Relaxed crystal structures

C2PN3Cl4 (Cmcm), relaxed in r2SCAN+D4:
{"group": "Cmcm", "cell": {"a": 7.028, "b": 12.811, "c": 8.63}, "sites": [["C", "8f", 0, 0.2214, 0.119], ["P", "4c", 0, 0.0499, 0.25], ["N", "4c", 0, 0.2765, 0.25], ["N", "8f", 0, 0.1207, 0.0951], ["Cl", "8f", 0, 0.2988, 0.5466], ["Cl", "8g", 0.223, 0.9561, 0.25]]}

CH3NCl5 (P-3m1), relaxed in r2SCAN+D4:
{"group": "P-3m1", "cell": {"a": 6.197, "c": 12.699}, "sites": [["C", "2c", 0, 0, 0.0625], ["Cl", "6i", 0.845, 0.155, 0.1086], ["Cl", "2d", "1/3", "2/3", 0.3051], ["Cl", "2d", "1/3", "2/3", 0.4905], ["N", "2d", "1/3", "2/3", 0.6463], ["H", "6i", 0.4245, 0.5755, 0.6695]]}

CH3NCl5 (P-3m1), relaxed in r2SCAN+D4:
{"group": "P-3m1", "cell": {"a": 8.292, "c": 7.419}, "sites": [["C", "2c", 0, 0, 0.3935], ["Cl", "6i", 0.7676, -0.1162, 0.3129], ["Cl", "2d", "1/3", "2/3", -0.038], ["Cl", "2d", "1/3", "2/3", 0.2513], ["N", "2d", "1/3", "2/3", 0.5519], ["H", "6i", 0.3997, 0.6003, 0.5983]]}

(CHNCl2)(Cl2) (P-1), relaxed in r2SCAN+D4:
{"group": "P-1", "cell": {"a": 9.078, "b": 9.517, "c": 3.816, "alpha": 61.74, "beta": 90.91, "gamma": 82.4}, "sites": [["N", "2i", 0.8697, 0.1835, -0.077], ["H", "2i", 0.8423, 0.078, -0.0464], ["C", "2i", 0.7704, 0.3053, -0.2458], ["Cl", "2i", 0.8003, 0.4905, -0.3197], ["Cl", "2i", 0.5951, 0.3021, -0.42], ["Cl", "2i", 1.1103, 0.1586, 0.172], ["Cl", "2i", 0.331, 0.117, 0.4099]]}

C2H3NCl4 (P21/m), relaxed in r2SCAN+D4:
{"group": "P2_1/m", "cell": {"a": 7.498, "b": 6.776, "c": 7.014, "beta": 86.59}, "sites": [["N", "2e", 0.8735, 0.25, 1.1335], ["Cl", "2e", 1.1018, 0.25, 0.9661], ["Cl", "2e", 0.3494, 0.25, 0.7666], ["C", "2e", 0.8756, 0.25, 0.3137], ["Cl", "2e", 1.0683, 0.25, 0.4294], ["Cl", "2e", 0.6835, 0.25, 0.4583], ["C", "2e", 0.7118, 0.25, 1.0297], ["H", "2e", 0.7505, 0.25, 0.8783], ["H", "4f", 0.6336, 0.1184, 1.0666]]}

(C2H2NCl3)(Cl2) (P-1), relaxed in r2SCAN+D4:
{"group": "P-1", "cell": {"a": 9.165, "b": 11.917, "c": 4.199, "alpha": 112.53, "beta": 69.5, "gamma": 88}, "sites": [["N", "2i", 0.8973, 0.2777, 0.9144], ["Cl", "2i", 0.1638, 0.2252, 0.9381], ["Cl", "2i", 0.3826, 0.1623, 0.8952], ["C", "2i", 0.7954, 0.3762, 0.0782], ["Cl", "2i", 0.8233, 0.5097, 0.3804], ["Cl", "2i", 0.6173, 0.3902, 0.0283], ["C", "2i", 0.8767, 0.1673, 0.648], ["Cl", "2i", 0.7457, 0.0873, 0.8793], ["H", "2i", 0.8242, 0.186, 0.4734], ["H", "2i", 0.9906, 0.1041, 0.4787]]}

(C2H3NCl2)(C3N3Cl3)(Cl2) (P1), relaxed in r2SCAN+D4:
{"group": "P1", "cell": {"a": 7.368, "b": 14.434, "c": 3.962, "alpha": 62.44, "beta": 74.94, "gamma": 97.56}, "sites": [["N", "1a", 0, 0, 0], ["Cl", "1a", 0.1673, 0.8658, -0.0502], ["Cl", "1a", 0.3198, 0.764, -0.1267], ["C", "1a", 0.1028, 0.0849, -0.0526], ["Cl", "1a", 0.3433, 0.0997, -0.0848], ["Cl", "1a", 1.0269, 0.1979, -0.099], ["C", "1a", 0.797, 0.9832, 0.0309], ["H", "1a", 0.7535, 0.9141, -0.0039], ["H", "1a", 0.7021, 0.9633, 0.3323], ["H", "1a", 0.7761, 1.056, 0.7995], ["Cl", "1a", 0.2579, 0.4947, -0.1549], ["Cl", "1a", 0.7045, 0.6813, -0.167], ["Cl", "1a", 0.5984, 0.3187, -0.1557], ["C", "1a", 0.0281, 0.4967, -0.1585], ["C", "1a", 0.7918, 0.5774, -0.1678], ["C", "1a", 0.7481, 0.4233, -0.1696], ["N", "1a", 0.6726, 0.5023, -0.1797], ["N", "1a", 0.9244, 0.4152, -0.1659], ["N", "1a", -0.0314, 0.5787, -0.149]]}

C2HN3Cl4 (P21/m), relaxed in r2SCAN+D3:
{"group": "P2_1/m", "cell": {"a": 8.77, "b": 6.714, "c": 6.971, "beta": 103.31}, "sites": [["N", "2e", 0.9029, 0.25, 0.155], ["Cl", "2e", 0.0876, 0.25, 1.0627], ["Cl", "2e", 0.3147, 0.25, 0.9322], ["C", "2e", 0.8871, 0.25, 0.345], ["C", "2e", 0.7567, 0.25, 1.0431], ["N", "2e", 0.7396, 0.25, 0.3553], ["N", "2e", 0.6603, 0.25, 0.164], ["H", "2e", 0.5395, 0.25, 0.1224], ["Cl", "2e", 1.0414, 0.25, 0.5392], ["Cl", "2e", 0.7071, 0.25, 0.7977]]}

C2HN3Cl4 (P-1), relaxed in r2SCAN+D3:
{"group": "P-1", "cell": {"a": 8.486, "b": 13.916, "c": 3.853, "alpha": 54.13, "beta": 87.73, "gamma": 72.64}, "sites": [["N", "2i", 0.8313, 0.2831, -0.116], ["Cl", "2i", 0.0976, 0.2212, -0.1637], ["Cl", "2i", 0.3563, 0.1492, -0.171], ["C", "2i", 0.7334, 0.3837, -0.1348], ["C", "2i", 0.7358, 0.2123, 0.0027], ["N", "2i", 0.5844, 0.3788, -0.0346], ["N", "2i", 0.5886, 0.2687, 0.0503], ["H", "2i", 0.4875, 0.2399, 0.1303], ["Cl", "2i", 0.7985, 0.5034, -0.2762], ["Cl", "2i", 0.7904, 0.0716, 0.0967]]}

C2HN3Cl4 (P-1), relaxed in r2SCAN+D4:
{"group": "P-1", "cell": {"a": 8.501, "b": 13.945, "c": 3.866, "alpha": 54.06, "beta": 87.64, "gamma": 72.6}, "sites": [["N", "2i", 0.8312, 0.2831, -0.117], ["Cl", "2i", 0.098, 0.221, -0.1637], ["Cl", "2i", 0.3561, 0.1493, -0.1706], ["C", "2i", 0.7333, 0.3833, -0.135], ["C", "2i", 0.7356, 0.2126, 0.0009], ["N", "2i", 0.5845, 0.3786, -0.0353], ["N", "2i", 0.5886, 0.2688, 0.0487], ["H", "2i", 0.4877, 0.2401, 0.1278], ["Cl", "2i", 0.7983, 0.5028, -0.2754], ["Cl", "2i", 0.7901, 0.0722, 0.0938]]}
